Relaxed crystal structures

CuIn2PSe2 (Cc), relaxed in HSE06:
{"group": "Cc", "cell": {"a": 7.177, "b": 12.448, "c": 7.179, "beta": 109.28}, "sites": [["Cu", "4a", 0, 0.0788, 0], ["In", "4a", -0.0188, 0.4277, -0.0105], ["In", "4a", -0.0248, 0.7466, 0.0128], ["P", "4a", 0.3349, 0.0832, 0.1192], ["Se", "4a", 0.3684, 0.4252, 0.1361], ["Se", "4a", 0.3669, 0.7435, 0.1203]]}

LiIn2PSe2 (I-4m2), relaxed in HSE06:
{"group": "I-4m2", "cell": {"a": 4.173, "c": 17.94}, "sites": [["Li", "2a", 0, 0, 0], ["In", "4e", 0, 0, 0.3317], ["P", "2c", 0, 0.5, 0.25], ["Se", "4f", 0, 0.5, 0.5811]]}

LiIn2PSe2 (Cc), relaxed in HSE06:
{"group": "Cc", "cell": {"a": 7.253, "b": 12.679, "c": 7.229, "beta": 108.72}, "sites": [["Li", "4a", 0, 0.0799, 0], ["In", "4a", 0.0022, 0.4282, -0.0089], ["In", "4a", -0.0063, 0.7424, 0.0164], ["P", "4a", 0.3616, 0.0809, 0.1249], ["Se", "4a", 0.3814, 0.417, 0.1315], ["Se", "4a", 0.3816, 0.7503, 0.1268]]}
